Relaxed structures: I41/amd Sn(110) on P63mc CdSe(10-10)

7 cells of Sn(110) on 3 of CdSe(10-10), with [1-1-1] along [1-210]; the film is strained by +2.5% and −2.9% in the plane and +0.6% along its normal. The learned potential PET-MAD placed the film on the substrate, for up to three pairs of terminations. DFT then relaxed up to 6 Å on each side of the interface, with the rest of the substrate held and the rest of the film rigid, and the same atoms of each slab alone.

The interface (Cd36Se36Sn42), relaxed in r2SCAN+rVV10:
114
Lattice="4.3285 0 0 0 21.146 0 0 0 46.08" pbc="T T F"
Se 2.163 4.154 6.57
Se 2.163 11.203 6.57
Se 2.163 18.252 6.57
Cd 2.167 6.535 7.407
Cd 2.167 13.584 7.407
Cd 2.167 20.633 7.407
Cd 0 3.524 7.918
Cd 0 10.572 7.918
Cd 0 17.621 7.918
Se 0.001 0.805 8.038
Se 0.001 7.853 8.038
Se 0.001 14.902 8.038
Se 4.328 4.354 10.472
Se 4.328 11.402 10.472
Se 4.328 18.451 10.472
Cd 0.001 7.003 10.557
Cd 0.001 14.052 10.557
Cd 0.001 21.1 10.557
Se 2.164 0.87 11.75
Cd 2.164 3.523 11.75
Se 2.164 7.919 11.75
Cd 2.164 10.571 11.75
Se 2.164 14.967 11.75
Cd 2.164 17.62 11.75
Cd 2.164 -0.002 14.249
Se 2.164 4.394 14.249
Cd 2.164 7.047 14.249
Se 2.164 11.443 14.249
Cd 2.164 14.096 14.249
Se 2.164 18.492 14.249
Se 0 0.87 15.498
Cd 0 3.523 15.498
Se 0 7.919 15.498
Cd 0 10.571 15.498
Se 0 14.967 15.498
Cd 0 17.62 15.498
Cd 0 -0.002 17.997
Se 0 4.394 17.997
Cd 0 7.047 17.997
Se 0 11.443 17.997
Cd 0 14.096 17.997
Se 0 18.492 17.997
Se 2.164 0.87 19.247
Cd 2.164 3.523 19.247
Se 2.164 7.919 19.247
Cd 2.164 10.571 19.247
Se 2.164 14.967 19.247
Cd 2.164 17.62 19.247
Cd 2.164 -0.002 21.746
Se 2.164 4.394 21.746
Cd 2.164 7.047 21.746
Se 2.164 11.443 21.746
Cd 2.164 14.096 21.746
Se 2.164 18.492 21.746
Se 0.005 0.838 23.024
Cd 0 3.485 22.955
Se 4.309 7.939 22.952
Cd 0.001 10.585 22.984
Se 0.012 14.978 22.98
Cd 0.003 17.634 23.007
Se 4.077 4.427 25.41
Cd 4.076 7.075 25.425
Cd 0.26 14.077 25.447
Se 0.067 11.428 25.48
Se 0.077 18.407 25.541
Cd 4.305 21.039 25.509
Se 2.152 0.934 26.686
Cd 1.922 3.621 26.698
Se 1.886 7.925 26.726
Cd 2.211 10.639 26.825
Se 2.425 14.888 26.764
Cd 2.232 17.681 27.016
Sn 2.079 13.011 28.902
Sn 0.453 7.208 29.103
Sn 0.75 16.255 29.316
Sn 3.641 18.975 29.323
Sn 2.678 0.634 29.356
Sn 1.318 4.33 29.351
Sn 3.402 9.993 29.424
Sn 4.194 13.726 30.884
Sn 0.518 1.823 30.997
Sn 3.439 4.742 31.292
Sn 2.329 7.673 31.323
Sn 1.175 10.781 31.281
Sn 2.851 16.721 31.318
Sn 1.435 19.669 31.386
Sn 3.439 21.058 33.248
Sn 2.244 2.785 33.329
Sn 4.166 8.944 33.269
Sn 2.88 12.02 33.334
Sn 1.574 14.828 33.307
Sn 0.975 5.899 33.387
Sn 0.334 17.768 33.416
Sn 1.282 0.031 35.411
Sn 0.046 3.052 35.411
Sn 3.137 6.073 35.411
Sn 1.901 9.094 35.411
Sn 0.664 12.115 35.411
Sn 3.756 15.136 35.411
Sn 2.519 18.157 35.411
Sn 2.839 1.536 37.54
Sn 1.602 4.557 37.54
Sn 0.365 7.578 37.54
Sn 3.457 10.599 37.54
Sn 2.22 13.62 37.54
Sn 0.984 16.641 37.54
Sn 4.075 19.662 37.54
Sn 0.674 1.549 39.562
Sn 3.766 4.569 39.562
Sn 2.529 7.59 39.562
Sn 1.292 10.611 39.562
Sn 0.056 13.632 39.562
Sn 3.147 16.653 39.562
Sn 1.911 19.674 39.562

The strained slab of I41/amd Sn(110) alone (Sn42), relaxed in r2SCAN+rVV10:
42
Lattice="4.3285 0 0 0 21.146 0 0 0 24" pbc="T T F"
Sn 2.632 0.904 6.838
Sn 1.397 3.929 6.837
Sn 0.161 6.949 6.838
Sn 3.251 9.967 6.839
Sn 2.015 12.991 6.838
Sn 0.778 16.01 6.839
Sn 3.869 19.031 6.838
Sn 0.391 1.702 8.778
Sn 3.485 4.722 8.78
Sn 2.248 7.741 8.783
Sn 1.011 10.763 8.78
Sn 4.103 13.782 8.782
Sn 2.866 16.805 8.781
Sn 1.628 19.825 8.783
Sn 2.236 2.679 10.947
Sn 0.999 5.7 10.948
Sn 4.091 8.723 10.948
Sn 2.854 11.741 10.947
Sn 1.617 14.765 10.948
Sn 0.38 17.783 10.949
Sn 3.472 20.806 10.948
Sn 1.274 0.22 12.998
Sn 0.037 3.241 12.998
Sn 3.129 6.262 12.998
Sn 1.893 9.283 12.998
Sn 0.656 12.304 12.998
Sn 3.748 15.325 12.998
Sn 2.511 18.346 12.998
Sn 2.83 1.725 15.126
Sn 1.594 4.746 15.126
Sn 0.357 7.767 15.126
Sn 3.449 10.788 15.126
Sn 2.212 13.809 15.126
Sn 0.976 16.83 15.126
Sn 4.067 19.851 15.126
Sn 0.666 1.738 17.149
Sn 3.757 4.758 17.149
Sn 2.521 7.779 17.149
Sn 1.284 10.8 17.149
Sn 0.047 13.821 17.149
Sn 3.139 16.842 17.149
Sn 1.903 19.863 17.149
